Relaxed surfaces of Ti21N23 (P4/mmm)

Miller indices refer to the conventional cell with roughly a = 3.0 Å, c = 47.4 Å. A slab's termination, or an adsorbate's site, needn't be the most stable one. Unless it was free, the lattice is the bulk crystal's, which may come from another functional.

A (001) slab (23 N and 21 Ti atoms), relaxed in PBEsol with the first 36 atoms held:
44
Lattice="2.9669 0 0 0 2.9669 0 0 0 59.9785" pbc="T T F"
N 0 0 12.665
Ti 1.483 1.483 12.655
Ti 0 0 14.778
N 1.483 1.483 14.775
N 0 0 16.876
Ti 1.483 1.483 16.881
Ti 0 0 18.975
N 1.483 1.483 18.985
N 0 0 21.084
Ti 1.483 1.483 21.087
Ti 0 0 23.189
N 1.483 1.483 23.188
N 0 0 25.293
Ti 1.483 1.483 25.291
Ti 0 0 27.398
N 1.483 1.483 27.394
N 0 0 29.5
Ti 1.483 1.483 29.497
Ti 0 0 31.602
N 1.483 1.483 31.602
N 0 0 33.704
Ti 1.483 1.483 33.707
Ti 0 0 35.806
N 1.483 1.483 35.81
N 0 0 37.911
Ti 1.483 1.483 37.913
Ti 0 0 40.015
N 1.483 1.483 40.016
N 0 0 42.12
Ti 1.483 1.483 42.117
Ti 0 0 44.229
N 1.483 1.483 44.219
N 0 0 46.328
Ti 1.483 1.483 46.323
Ti 0 0 48.426
N 1.483 1.483 48.429
N 0 0 7.333
N 0 0 8.444
Ti 0 0 10.603
N 1.483 1.483 10.568
N 0 0 50.538
Ti 1.483 1.483 50.52
Ti 0 0 52.518
N 1.483 1.483 52.691

A (001) slab (46 N and 42 Ti atoms), relaxed in PBEsol:
88
Lattice="2.9669 0 0 0 5.9338 0 0 0 63.2039" pbc="T T F"
N 0 0 7.336
N 0 0 8.449
N 1.483 1.513 10.54
N 1.483 4.421 10.54
Ti 0 0 10.601
Ti 0 2.967 10.688
N 0 0 12.674
Ti 1.483 1.448 12.661
N 0 2.967 12.657
Ti 1.483 4.486 12.661
Ti 0 0 14.772
N 1.483 1.485 14.774
Ti 0 2.967 14.769
N 1.483 4.448 14.774
N 0 0 16.868
Ti 1.483 1.484 16.884
N 0 2.967 16.865
Ti 1.483 4.45 16.884
Ti 0 0 18.967
N 1.483 1.484 18.985
Ti 0 2.967 18.968
N 1.483 4.45 18.985
N 0 0 21.08
Ti 1.483 1.484 21.085
N 0 2.967 21.079
Ti 1.483 4.45 21.085
Ti 0 0 23.19
N 1.483 1.483 23.184
Ti 0 2.967 23.188
N 1.483 4.45 23.184
N 0 0 25.293
Ti 1.483 1.483 25.286
N 0 2.967 25.293
Ti 1.483 4.451 25.286
Ti 0 0 27.398
N 1.483 1.483 27.391
Ti 0 2.967 27.4
N 1.483 4.45 27.391
N 0 0 29.5
Ti 1.483 1.484 29.495
N 0 2.967 29.5
Ti 1.483 4.45 29.495
Ti 0 0 31.603
N 1.483 1.483 31.602
Ti 0 2.967 31.601
N 1.483 4.45 31.602
N 0 0 33.704
Ti 1.483 1.483 33.709
N 0 2.967 33.704
Ti 1.483 4.451 33.709
Ti 0 0 35.804
N 1.483 1.483 35.813
Ti 0 2.967 35.806
N 1.483 4.45 35.813
N 0 0 37.911
Ti 1.483 1.484 37.918
N 0 2.967 37.911
Ti 1.483 4.45 37.918
Ti 0 0 40.016
N 1.483 1.484 40.019
Ti 0 2.967 40.014
N 1.483 4.45 40.019
N 0 0 42.125
Ti 1.483 1.483 42.119
N 0 2.967 42.124
Ti 1.483 4.451 42.119
Ti 0 0 44.236
N 1.483 1.483 44.219
Ti 0 2.967 44.237
N 1.483 4.45 44.219
N 0 0 46.339
Ti 1.483 1.483 46.32
N 0 2.967 46.336
Ti 1.483 4.451 46.32
Ti 0 0 48.435
N 1.483 1.481 48.43
Ti 0 2.967 48.432
N 1.483 4.452 48.43
N 0 0 50.547
Ti 1.483 1.519 50.543
N 0 2.967 50.53
Ti 1.483 4.415 50.543
Ti 0 0 52.516
Ti 0 2.967 52.603
N 1.483 1.454 52.664
N 1.483 4.48 52.664
N 0 2.967 54.755
N 0 2.967 55.868
